Relaxed structures: Fm-3m LuS(100) on I4/m XeIF7(001)

4 cells of LuS(100) on 1 of XeIF7(001), with [01-1] along [100]; the film is strained by −1.8% and −1.8% in the plane and +0.4% along its normal. The learned potential PET-MAD placed the film on the substrate, for up to three pairs of terminations. DFT then relaxed up to 6 Å on each side of the interface, with the rest of the substrate held and the rest of the film rigid, and the same atoms of each slab alone.

The slab of I4/m XeIF7(001) alone (56 F, 8 I and 8 Xe atoms), relaxed in r2SCAN+rVV10:
72
Lattice="7.4152 0 0 0 7.4152 0 0 0 38.4" pbc="T T F"
F 3.729 3.703 7.11
F 3.175 1.883 8.66
F 5.536 3.153 8.681
F 1.909 4.251 8.664
F 4.261 5.51 8.683
I 3.718 3.696 8.966
Xe 3.721 0 11.275
F 4.522 1.861 11.263
F 1.885 2.907 11.254
Xe 0.021 3.707 11.264
F 5.577 4.513 11.258
F 2.916 5.555 11.251
F 0.005 7.414 12.485
I 3.71 3.711 13.463
F 3.228 1.887 13.776
F 5.532 3.225 13.783
F 1.885 4.188 13.779
F 4.188 5.534 13.79
F 5.596 0.477 14.019
F 0.473 1.823 14.028
F 6.935 5.593 14.03
F 1.825 6.947 14.032
I 0 0 14.363
F 3.708 3.708 15.324
Xe 3.708 0 16.558
F 1.83 0.789 16.558
F 6.626 1.83 16.558
Xe 0 3.708 16.558
F 0.789 5.586 16.558
F 5.586 6.626 16.558
F 3.708 3.708 17.792
I 0 0 18.753
F 5.608 0.48 19.08
F 0.48 1.808 19.08
F 6.935 5.608 19.08
F 1.808 6.935 19.08
F 3.228 1.9 19.304
F 5.515 3.228 19.304
F 1.9 4.188 19.304
F 4.188 5.515 19.304
I 3.708 3.708 19.631
F 0 0 20.592
Xe 3.708 0 21.826
F 4.497 1.878 21.826
F 1.878 2.918 21.826
Xe 0 3.708 21.826
F 5.537 4.497 21.826
F 2.918 5.537 21.826
F 0 0 23.06
I 3.708 3.708 24.021
F 3.229 1.897 24.349
F 5.516 3.226 24.356
F 1.899 4.183 24.355
F 4.182 5.518 24.352
F 5.602 0.483 24.575
F 0.478 1.815 24.578
F 6.926 5.607 24.585
F 1.812 6.942 24.582
I 7.413 0.002 24.909
F 3.708 3.707 25.876
Xe 3.71 0.014 27.125
F 1.84 0.782 27.114
F 6.641 1.843 27.1
Xe 7.412 3.712 27.098
F 0.769 5.579 27.101
F 5.574 6.647 27.119
I 0.005 7.413 29.387
F 5.63 0.596 29.665
F 0.587 1.791 29.668
F 6.832 5.621 29.667
F 1.792 6.818 29.673
F 7.413 7.414 31.216

The strained slab of Fm-3m LuS(100) alone (20 Lu and 20 S atoms), relaxed in r2SCAN+rVV10:
40
Lattice="7.4152 0 0 0 7.4152 0 0 0 25.6" pbc="T T F"
S 1.819 1.835 7.276
S 5.527 1.835 7.276
S 1.819 5.542 7.276
S 5.527 5.542 7.276
Lu 3.673 3.688 7.675
Lu 7.381 3.688 7.675
Lu 3.673 7.396 7.675
Lu 7.381 7.396 7.675
Lu 1.819 1.836 10.095
Lu 5.526 1.836 10.095
Lu 1.819 5.543 10.095
Lu 5.526 5.543 10.095
S 3.673 3.689 10.192
S 7.38 3.689 10.192
S 3.673 7.397 10.192
S 7.38 7.397 10.192
S 1.819 1.836 12.802
S 5.527 1.836 12.802
Lu 3.673 3.69 12.802
Lu 7.38 3.69 12.802
S 1.819 5.544 12.802
S 5.527 5.544 12.802
Lu 3.673 7.398 12.802
Lu 7.38 7.398 12.802
S 3.671 3.69 15.44
S 7.379 3.69 15.44
S 3.671 7.397 15.44
S 7.379 7.397 15.44
Lu 1.818 1.834 15.514
Lu 5.526 1.834 15.514
Lu 1.818 5.542 15.514
Lu 5.526 5.542 15.514
Lu 3.674 3.686 18.007
Lu 7.381 3.686 18.007
Lu 3.674 7.393 18.007
Lu 7.381 7.393 18.007
S 1.82 1.833 18.362
S 5.527 1.833 18.362
S 1.82 5.541 18.362
S 5.527 5.541 18.362
